Relaxed structures: Sc2NO

In Sc2NO, every Sc atom was replaced by Al, Er or Lu. Each began in the structure of Sc2NO, and the atoms and the lattice relaxed within its symmetry.

Sc2NO (R-3m), relaxed in PBEsol (VASP):
{"group": "R-3m", "cell": {"a": 3.139, "c": 15.453}, "sites": [["N", "3b", 0, 0, 0.5], ["O", "3a", 0, 0, 0], ["Sc", "6c", 0, 0, 0.2463]]}

Sc2NO (R-3m), relaxed in r2SCAN (VASP):
{"group": "R-3m", "cell": {"a": 3.165, "c": 15.586}, "sites": [["N", "3b", 0, 0, 0.5], ["O", "3a", 0, 0, 0], ["Sc", "6c", 0, 0, 0.2461]]}

Al2NO (R-3m), unstable to distortion according to a learned potential, relaxed in r2SCAN (VASP):
{"group": "R-3m", "cell": {"a": 3.021, "c": 14.333}, "sites": [["Al", "6c", 0, 0, 0.2482], ["N", "3b", 0, 0, 0.5], ["O", "3a", 0, 0, 0]]}

Er2NO (R-3m), spin-polarized, not the ground state, relaxed in r2SCAN (VASP):
{"group": "R-3m", "cell": {"a": 3.392, "c": 16.652}, "sites": [["Er", "6c", 0, 0, 0.2472], ["N", "3b", 0, 0, 0.5], ["O", "3a", 0, 0, 0]]}

Lu2NO (R-3m), relaxed in PBEsol (VASP):
{"group": "R-3m", "cell": {"a": 3.302, "c": 16.227}, "sites": [["Lu", "6c", 0, 0, 0.2466], ["N", "3b", 0, 0, 0.5], ["O", "3a", 0, 0, 0]]}

Lu2NO (R-3m), held on the lattice of Sc2NO, relaxed in PBEsol (VASP):
{"group": "R-3m", "cell": {"a": 3.139, "c": 15.453}, "sites": [["Lu", "6c", 0, 0, 0.248], ["N", "3b", 0, 0, 0.5], ["O", "3a", 0, 0, 0]]}

Lu2NO (R-3m), held on the lattice of Sc2NO, relaxed in r2SCAN (VASP):
{"group": "R-3m", "cell": {"a": 3.165, "c": 15.587}, "sites": [["Lu", "6c", 0, 0, 0.2478], ["N", "3b", 0, 0, 0.5], ["O", "3a", 0, 0, 0]]}
